Relaxed structures from a DFT study of the gas-phase ligand exchange InCl3 + AlH3 → InHCl2 + AlH2Cl

They can include metastable forms and fragments. Learned potentials proposed many of the starting structures.

A free molecule (3 Cl and 1 In atoms, singlet), relaxed in ωB97X-D3(BJ):
4
pbc="F F F"
In 0 0 0.001
Cl -2.01 -0.865 -0.652
Cl 0.395 2.241 -0.192
Cl 1.616 -1.376 0.842

A free molecule (2 Cl, 1 H and 1 In atoms, singlet), relaxed in ωB97X-D3(BJ):
4
pbc="F F F"
In -0.099 -0.09 -0.178
Cl 0.553 -1.289 1.677
Cl 0.396 2.15 0.032
H -0.85 -0.771 -1.531

The products' complex (1 Al, 3 Cl, 3 H and 1 In atoms, singlet), relaxed in ωB97X-D3(BJ):
8
pbc="F F F"
In 1.27 0.18 -0.784
Cl -2.751 -0.783 -0.621
Cl 0.376 -1.651 0.753
Cl 2.87 1.235 0.497
Al -1.259 -0.124 0.699
H -0.331 0.988 -0.263
H 1.373 -0.365 -2.377
H -1.548 0.519 2.095

An intermediate (1 Al, 3 Cl, 3 H and 1 In atoms, singlet), relaxed in ωB97X-D3(BJ):
8
pbc="F F F"
In -0.255 1.353 -0.159
Cl 1.363 2.853 0.458
Cl -2.297 1.987 -0.983
Cl -0.615 -0.267 1.731
Al 0.323 -1.522 0.091
H 0.428 -0.115 -1.014
H -0.766 -2.444 -0.568
H 1.819 -1.845 0.444
